Relaxed structures: Fm-3m Co2FeGa(100) on Pnma CoB(210)

2 cells of Co2FeGa(100) on 1 of CoB(210), with [011] along [001]; the film is strained by −0.7% and −2.9% in the plane and +2.0% along its normal. The learned potential PET-MAD placed the film on the substrate, for up to three pairs of terminations. DFT then relaxed up to 6 Å on each side of the interface, with the rest of the substrate held and the rest of the film rigid, and the same atoms of each slab alone.

The interface (24 B, 44 Co, 10 Fe and 10 Ga atoms), relaxed in r2SCAN+rVV10:
88
Lattice="3.88 0 0 0 7.941 0 0 0 38.4" pbc="T T F"
B 1.413 2.435 6.662
B 0.525 6.405 6.664
Co 1.416 0.378 6.88
Co 0.523 4.349 6.878
B 2.442 3.846 7.142
B 3.377 7.818 7.142
Co 3.382 1.994 7.198
Co 2.438 5.965 7.196
B 0.469 0.764 8.553
B 1.47 4.734 8.552
Co 1.45 2.655 8.719
Co 0.49 6.626 8.719
Co 2.44 0.284 9.144
Co 3.38 4.254 9.144
B 3.393 2.159 9.245
B 2.426 6.129 9.244
B 0.481 3.077 10.51
B 1.459 7.047 10.51
Co 0.487 0.973 10.648
Co 1.454 4.943 10.647
Co 2.434 2.596 11.064
Co 3.386 6.566 11.064
B 2.427 0.478 11.222
B 3.393 4.449 11.222
B 1.453 1.429 12.454
B 0.487 5.4 12.454
Co 0.494 3.282 12.612
Co 1.446 7.252 12.612
Co 3.387 0.954 13.026
Co 2.435 4.922 13.007
B 2.426 2.804 13.173
B 3.393 6.787 13.169
B 1.452 3.749 14.4
B 0.491 7.729 14.428
Co 0.498 5.616 14.535
Co 1.448 1.632 14.583
Co 3.387 3.276 14.981
Co 2.443 7.256 14.981
B 2.399 5.145 15.095
B 3.406 1.163 15.166
B 0.508 2.091 16.448
B 1.435 6.049 16.433
Co 1.449 3.948 16.515
Co 0.503 7.907 16.615
Co 3.374 5.553 16.811
Co 2.454 1.652 16.92
B 3.404 3.491 17.023
B 2.465 7.377 17.045
Fe 0.45 2.422 18.75
Ga 2.398 4.514 18.802
Fe 0.463 6.547 18.881
Ga 2.397 0.513 18.962
Co 2.418 2.52 20.256
Co 0.482 4.483 20.269
Co 2.417 6.46 20.322
Co 0.47 0.513 20.387
Fe 2.414 0.523 21.808
Ga 0.476 2.516 21.767
Fe 2.417 4.478 21.767
Ga 0.476 6.453 21.797
Co 0.476 0.518 23.234
Co 2.415 2.502 23.227
Co 0.477 4.478 23.226
Co 2.416 6.464 23.233
Ga 2.416 0.512 24.681
Fe 0.475 2.497 24.681
Ga 2.416 4.482 24.681
Fe 0.475 6.467 24.681
Co 0.475 0.512 26.122
Co 2.416 2.497 26.122
Co 0.475 4.482 26.122
Co 2.416 6.467 26.122
Fe 2.416 0.512 27.563
Ga 0.475 2.497 27.563
Fe 2.416 4.482 27.563
Ga 0.475 6.467 27.563
Co 0.475 0.512 29.004
Co 2.416 2.497 29.004
Co 0.475 4.482 29.004
Co 2.416 6.467 29.004
Ga 2.416 0.512 30.446
Fe 0.475 2.497 30.446
Ga 2.416 4.482 30.446
Fe 0.475 6.467 30.446
Co 0.475 0.512 31.887
Co 2.416 2.497 31.887
Co 0.475 4.482 31.887
Co 2.416 6.467 31.887

The strained slab of Fm-3m Co2FeGa(100) alone (20 Co, 10 Fe and 10 Ga atoms), relaxed in r2SCAN+rVV10:
40
Lattice="3.88 0 0 0 7.941 0 0 0 26.88" pbc="T T F"
Ga 2.406 0.474 6.882
Ga 2.406 4.444 6.882
Fe 0.467 2.46 6.994
Fe 0.467 6.431 6.994
Co 0.467 0.475 8.331
Co 2.407 2.459 8.327
Co 0.467 4.446 8.331
Co 2.407 6.429 8.327
Fe 2.407 0.474 9.835
Ga 0.467 2.46 9.841
Fe 2.407 4.445 9.835
Ga 0.467 6.431 9.841
Co 0.467 0.475 11.259
Co 2.407 2.46 11.265
Co 0.467 4.445 11.259
Co 2.407 6.43 11.265
Ga 2.407 0.475 12.719
Fe 0.467 2.46 12.719
Ga 2.407 4.445 12.719
Fe 0.467 6.43 12.719
Co 0.467 0.475 14.161
Co 2.407 2.46 14.161
Co 0.467 4.445 14.161
Co 2.407 6.43 14.161
Fe 2.407 0.475 15.602
Ga 0.467 2.46 15.602
Fe 2.407 4.445 15.602
Ga 0.467 6.43 15.602
Co 0.467 0.475 17.043
Co 2.407 2.46 17.043
Co 0.467 4.445 17.043
Co 2.407 6.43 17.043
Ga 2.407 0.475 18.484
Fe 0.467 2.46 18.484
Ga 2.407 4.445 18.484
Fe 0.467 6.43 18.484
Co 0.467 0.475 19.926
Co 2.407 2.46 19.926
Co 0.467 4.445 19.926
Co 2.407 6.43 19.926

The interface (24 B, 44 Co, 10 Fe and 10 Ga atoms), relaxed in r2SCAN+rVV10:
88
Lattice="3.88 0 0 0 7.941 0 0 0 38.4" pbc="T T F"
B 1.413 2.435 6.718
B 0.525 6.405 6.72
Co 1.416 0.378 6.936
Co 0.523 4.349 6.934
B 2.442 3.846 7.198
B 3.377 7.818 7.198
Co 3.382 1.994 7.253
Co 2.438 5.965 7.252
B 0.469 0.764 8.609
B 1.47 4.734 8.608
Co 1.45 2.655 8.775
Co 0.49 6.626 8.775
Co 2.44 0.284 9.2
Co 3.38 4.254 9.2
B 3.393 2.159 9.301
B 2.426 6.129 9.3
B 0.481 3.077 10.566
B 1.459 7.047 10.566
Co 0.487 0.973 10.703
Co 1.454 4.943 10.703
Co 2.434 2.596 11.12
Co 3.386 6.566 11.12
B 2.427 0.478 11.278
B 3.393 4.449 11.278
B 1.453 1.429 12.51
B 0.487 5.4 12.51
Co 0.494 3.282 12.668
Co 1.446 7.252 12.668
Co 3.388 0.951 13.076
Co 2.432 4.919 13.074
B 2.428 2.812 13.229
B 3.393 6.783 13.228
B 1.454 3.754 14.476
B 0.486 7.724 14.48
Co 1.454 1.645 14.613
Co 0.484 5.604 14.611
Co 2.429 7.255 15.041
Co 3.388 3.289 15.059
B 3.414 1.175 15.175
B 2.404 5.145 15.175
B 0.554 2.105 16.434
B 1.393 6.086 16.422
Co 0.482 0.026 16.622
Co 1.466 4.002 16.663
Co 2.502 1.659 16.944
Co 3.325 5.631 16.932
B 3.459 3.451 17.128
B 2.37 7.435 17.111
Co 0.742 2.208 18.523
Co 1.213 6.175 18.507
Co 2.986 0.217 18.793
Co 2.836 4.18 18.794
Fe 1.018 0.193 20.142
Ga 2.813 2.191 20.143
Fe 0.925 4.165 20.138
Ga 3.015 6.162 20.138
Co 2.934 0.199 21.583
Co 0.926 2.183 21.586
Co 2.889 4.174 21.58
Co 1.021 6.151 21.586
Ga 0.981 0.198 23.047
Fe 2.895 2.186 23.042
Ga 0.963 4.169 23.049
Fe 2.931 6.156 23.043
Co 2.912 0.201 24.489
Co 0.972 2.186 24.489
Co 2.912 4.171 24.489
Co 0.972 6.157 24.489
Fe 0.972 0.201 25.931
Ga 2.912 2.186 25.931
Fe 0.972 4.171 25.931
Ga 2.912 6.157 25.931
Co 2.912 0.201 27.372
Co 0.972 2.186 27.372
Co 2.912 4.171 27.372
Co 0.972 6.157 27.372
Ga 0.972 0.201 28.813
Fe 2.912 2.186 28.813
Ga 0.972 4.171 28.813
Fe 2.912 6.157 28.813
Co 2.912 0.201 30.254
Co 0.972 2.186 30.254
Co 2.912 4.171 30.254
Co 0.972 6.157 30.254
Fe 0.972 0.201 31.696
Ga 2.912 2.186 31.696
Fe 0.972 4.171 31.696
Ga 2.912 6.157 31.696

The strained slab of Fm-3m Co2FeGa(100) alone (20 Co, 10 Fe and 10 Ga atoms), relaxed in r2SCAN+rVV10:
40
Lattice="3.88 0 0 0 7.941 0 0 0 26.88" pbc="T T F"
Co 2.91 0.225 6.829
Co 0.97 2.211 6.825
Co 2.91 4.196 6.829
Co 0.97 6.181 6.825
Ga 2.91 2.211 8.332
Ga 2.91 6.181 8.332
Fe 0.97 0.225 8.416
Fe 0.97 4.196 8.416
Co 2.91 0.225 9.816
Co 0.97 2.211 9.82
Co 2.91 4.196 9.816
Co 0.97 6.181 9.82
Ga 0.97 0.225 11.291
Fe 2.91 2.211 11.274
Ga 0.97 4.196 11.291
Fe 2.91 6.181 11.274
Co 2.91 0.225 12.719
Co 0.97 2.211 12.719
Co 2.91 4.196 12.719
Co 0.97 6.181 12.719
Fe 0.97 0.225 14.161
Ga 2.91 2.211 14.161
Fe 0.97 4.196 14.161
Ga 2.91 6.181 14.161
Co 2.91 0.225 15.602
Co 0.97 2.211 15.602
Co 2.91 4.196 15.602
Co 0.97 6.181 15.602
Ga 0.97 0.225 17.043
Fe 2.91 2.211 17.043
Ga 0.97 4.196 17.043
Fe 2.91 6.181 17.043
Co 2.91 0.225 18.484
Co 0.97 2.211 18.484
Co 2.91 4.196 18.484
Co 0.97 6.181 18.484
Fe 0.97 0.225 19.926
Ga 2.91 2.211 19.926
Fe 0.97 4.196 19.926
Ga 2.91 6.181 19.926
